Relaxed structures: Pm-3m NbO(100) on Fm-3m Cu(100)

5 cells of NbO(100) on 13 of Cu(100), with [02-1] along [015]; the film is strained by −3.3% and −3.3% in the plane and +1.4% along its normal. The learned potential PET-MAD placed the film on the substrate, for up to three pairs of terminations. DFT then relaxed up to 6 Å on each side of the interface, with the rest of the substrate held and the rest of the film rigid, and the same atoms of each slab alone.

The interface (91 Cu, 45 Nb and 45 O atoms), relaxed in r2SCAN+rVV10:
181
Lattice="-7.5718 -5.0479 0 5.0479 -7.5718 0 0 0 38.4" pbc="T T F"
Cu -2.524 -10.097 7.423
Cu 0 -10.097 7.423
Cu -5.048 -7.573 7.423
Cu -2.524 -7.573 7.423
Cu 0 -7.573 7.423
Cu 2.524 -7.573 7.423
Cu -5.048 -5.049 7.423
Cu -2.524 -5.049 7.423
Cu 0 -5.049 7.423
Cu 2.524 -5.049 7.423
Cu -2.524 -2.525 7.423
Cu 0 -2.525 7.423
Cu 0 -0.001 7.423
Cu -1.263 -11.359 9.141
Cu -3.787 -8.835 9.141
Cu -1.263 -8.835 9.141
Cu 1.261 -8.835 9.141
Cu -6.31 -6.311 9.141
Cu -3.787 -6.311 9.141
Cu -1.263 -6.311 9.141
Cu 1.261 -6.311 9.141
Cu 3.785 -6.311 9.141
Cu -3.787 -3.787 9.141
Cu -1.263 -3.787 9.141
Cu 1.261 -3.787 9.141
Cu -1.263 -1.263 9.141
Cu -2.523 -10.095 10.919
Cu 0.001 -10.095 10.919
Cu -5.047 -7.571 10.919
Cu -2.523 -7.571 10.919
Cu 0.001 -7.571 10.919
Cu 2.525 -7.571 10.919
Cu -7.571 -5.047 10.919
Cu -5.047 -5.047 10.919
Cu -2.523 -5.047 10.919
Cu 0.001 -5.047 10.919
Cu 2.525 -5.047 10.919
Cu -2.523 -2.523 10.919
Cu 0.001 -2.523 10.919
Cu -1.262 -11.358 12.673
Cu -3.786 -8.834 12.673
Cu -1.262 -8.834 12.673
Cu 1.262 -8.834 12.673
Cu -6.31 -6.31 12.673
Cu -3.786 -6.31 12.673
Cu -1.262 -6.31 12.673
Cu 1.262 -6.31 12.673
Cu 3.786 -6.31 12.673
Cu -3.786 -3.786 12.673
Cu -1.262 -3.786 12.673
Cu 1.262 -3.786 12.673
Cu -1.262 -1.262 12.673
Cu -0.014 -10.074 14.426
Cu 0.007 -7.559 14.444
Cu 2.546 -7.548 14.443
Cu -5.075 -5.059 14.434
Cu -2.531 -5.076 14.432
Cu 0.024 -5.066 14.441
Cu -2.503 -2.526 14.426
Cu 0.021 -2.536 14.442
Cu -2.528 -12.602 14.451
Cu -2.543 -10.079 14.455
Cu -5.057 -7.593 14.452
Cu -2.544 -7.586 14.452
Cu 2.534 -5.04 14.468
Cu 1.305 -8.822 16.132
Cu -3.814 -3.786 16.12
Cu -1.244 -3.839 16.132
Cu -1.27 -11.306 16.179
Cu -1.267 -8.791 16.22
Cu -6.342 -6.319 16.226
Cu -3.843 -6.329 16.181
Cu -1.272 -6.348 16.207
Cu 1.298 -6.297 16.241
Cu -1.212 -1.268 16.191
Cu -3.802 -8.836 16.296
Cu 3.787 -6.284 16.266
Cu 1.277 -3.812 16.265
Cu -2.481 -2.618 17.82
Cu 0.117 -10.007 17.912
Cu -2.623 -5.059 17.856
Cu -5.11 -4.947 17.927
Cu -2.458 -12.564 18.012
Cu -2.44 -10.022 17.994
Cu 2.589 -7.671 17.951
Cu 0.088 -7.61 17.972
Cu -5.126 -7.535 17.994
Cu -0.06 -5.11 17.952
Cu -0.096 -2.632 18.038
Cu -2.6 -7.45 18.094
Cu 2.546 -5.115 18.259
Nb -0.518 -10.746 20.236
Nb -4.427 -5.798 20.229
Nb -1.823 -4.722 20.245
Nb -2.885 -2.058 20.24
Nb -3.296 -11.265 20.263
Nb -3.902 -8.546 20.262
Nb -1.15 -7.737 20.281
Nb 1.572 -6.868 20.286
Nb 0.913 -4.119 20.277
Nb 0.134 -1.34 20.281
O -2.126 -9.535 20.626
O 3.333 -8.007 20.647
O -5.652 -7.405 20.605
O -0.197 -5.899 20.631
O -3.688 -3.909 20.677
Nb 0.587 -8.732 22.402
Nb -2.903 -6.689 22.398
Nb 2.621 -5.18 22.431
Nb -6.45 -4.695 22.405
Nb -0.92 -3.136 22.396
O -3.19 -11.267 22.457
O -0.415 -10.493 22.471
O -3.909 -8.472 22.452
O -1.157 -7.708 22.467
O 1.588 -6.944 22.463
O -4.682 -5.701 22.463
O -1.905 -4.918 22.465
O 0.865 -4.141 22.457
O -2.683 -2.143 22.471
O 0.106 -1.395 22.468
O -2.168 -9.476 24.521
O 3.381 -7.96 24.522
O -5.7 -7.454 24.52
O -0.15 -5.937 24.521
O -3.683 -3.921 24.52
Nb -3.18 -11.244 24.578
Nb -0.407 -10.496 24.578
Nb -3.933 -8.466 24.58
Nb -1.16 -7.706 24.587
Nb 1.612 -6.952 24.581
Nb -4.678 -5.694 24.574
Nb -1.911 -4.916 24.576
Nb 0.859 -4.17 24.582
Nb -2.685 -2.15 24.58
Nb 0.104 -1.395 24.588
Nb 0.608 -8.716 26.643
Nb -2.925 -6.697 26.643
Nb 2.627 -5.183 26.643
Nb -6.459 -4.678 26.643
Nb -0.906 -3.164 26.643
O -3.179 -11.24 26.717
O -0.404 -10.481 26.718
O -3.938 -8.462 26.718
O -1.16 -7.707 26.717
O 1.615 -6.948 26.718
O -4.693 -5.688 26.717
O -1.919 -4.929 26.718
O 0.859 -4.173 26.717
O -2.674 -2.154 26.717
O 0.101 -1.395 26.718
O -2.168 -9.473 28.721
O 3.385 -7.959 28.721
O -5.701 -7.454 28.721
O -0.148 -5.94 28.721
O -3.682 -3.921 28.721
Nb -3.173 -11.242 28.936
Nb -0.404 -10.485 28.938
Nb -3.938 -8.465 28.938
Nb -1.154 -7.709 28.936
Nb 1.615 -6.951 28.938
Nb -4.687 -5.69 28.936
Nb -1.918 -4.932 28.938
Nb 0.865 -4.175 28.936
Nb -2.668 -2.156 28.936
Nb 0.101 -1.398 28.938
Nb 0.61 -8.71 30.861
Nb -2.924 -6.691 30.861
Nb 2.629 -5.177 30.861
Nb -6.457 -4.672 30.861
Nb -0.905 -3.158 30.861
O -3.177 -11.238 30.992
O -0.402 -10.48 30.994
O -3.935 -8.461 30.994
O -1.158 -7.704 30.992
O 1.617 -6.946 30.994
O -4.692 -5.685 30.992
O -1.916 -4.927 30.994
O 0.861 -4.171 30.992
O -2.672 -2.152 30.992
O 0.103 -1.394 30.994

The strained slab of Pm-3m NbO(100) alone (45 Nb and 45 O atoms), relaxed in r2SCAN+rVV10:
90
Lattice="-7.5718 -5.0479 0 5.0479 -7.5718 0 0 0 25.6" pbc="T T F"
O -2.162 -9.493 7.117
O 3.391 -7.979 7.113
O -5.695 -7.474 7.114
O -0.143 -5.96 7.112
O -3.676 -3.94 7.113
Nb -3.168 -11.263 7.812
Nb -0.397 -10.503 7.812
Nb -3.931 -8.483 7.812
Nb -1.148 -7.728 7.812
Nb 1.622 -6.969 7.811
Nb -4.682 -5.71 7.811
Nb -1.911 -4.95 7.812
Nb 0.87 -4.195 7.812
Nb -2.663 -2.176 7.812
Nb 0.108 -1.416 7.812
Nb 0.616 -8.736 9.755
Nb -2.918 -6.717 9.755
Nb 2.635 -5.203 9.755
Nb -6.451 -4.698 9.755
Nb -0.899 -3.184 9.755
O -3.17 -11.261 9.934
O -0.396 -10.502 9.934
O -3.928 -8.483 9.934
O -1.151 -7.727 9.934
O 1.624 -6.969 9.935
O -4.685 -5.708 9.934
O -1.91 -4.949 9.935
O 0.868 -4.194 9.935
O -2.665 -2.174 9.934
O 0.111 -1.417 9.935
O -2.161 -9.494 11.985
O 3.392 -7.98 11.984
O -5.694 -7.475 11.985
O -0.142 -5.96 11.984
O -3.675 -3.941 11.984
Nb -3.17 -11.261 12.063
Nb -0.394 -10.504 12.064
Nb -3.927 -8.485 12.064
Nb -1.151 -7.728 12.064
Nb 1.625 -6.971 12.063
Nb -4.684 -5.708 12.063
Nb -1.908 -4.951 12.064
Nb 0.868 -4.194 12.064
Nb -2.665 -2.175 12.064
Nb 0.111 -1.418 12.064
Nb 0.616 -8.737 14.121
Nb -2.917 -6.718 14.121
Nb 2.636 -5.203 14.121
Nb -6.451 -4.698 14.121
Nb -0.898 -3.184 14.121
O -3.171 -11.261 14.195
O -0.396 -10.502 14.195
O -3.93 -8.482 14.195
O -1.152 -7.727 14.195
O 1.623 -6.968 14.195
O -4.685 -5.708 14.195
O -1.91 -4.949 14.195
O 0.868 -4.194 14.195
O -2.666 -2.174 14.195
O 0.109 -1.416 14.195
O -2.159 -9.494 16.199
O 3.393 -7.979 16.199
O -5.693 -7.475 16.199
O -0.14 -5.96 16.199
O -3.674 -3.941 16.199
Nb -3.165 -11.263 16.414
Nb -0.396 -10.505 16.416
Nb -3.929 -8.486 16.416
Nb -1.146 -7.729 16.414
Nb 1.623 -6.971 16.416
Nb -4.679 -5.71 16.414
Nb -1.91 -4.952 16.416
Nb 0.873 -4.196 16.414
Nb -2.66 -2.177 16.414
Nb 0.109 -1.419 16.416
Nb 0.618 -8.731 18.339
Nb -2.915 -6.712 18.339
Nb 2.637 -5.197 18.339
Nb -6.449 -4.692 18.339
Nb -0.896 -3.178 18.339
O -3.169 -11.258 18.47
O -0.394 -10.5 18.471
O -3.927 -8.481 18.471
O -1.15 -7.725 18.47
O 1.626 -6.967 18.471
O -4.683 -5.706 18.47
O -1.908 -4.948 18.471
O 0.869 -4.191 18.47
O -2.664 -2.172 18.47
O 0.111 -1.414 18.471
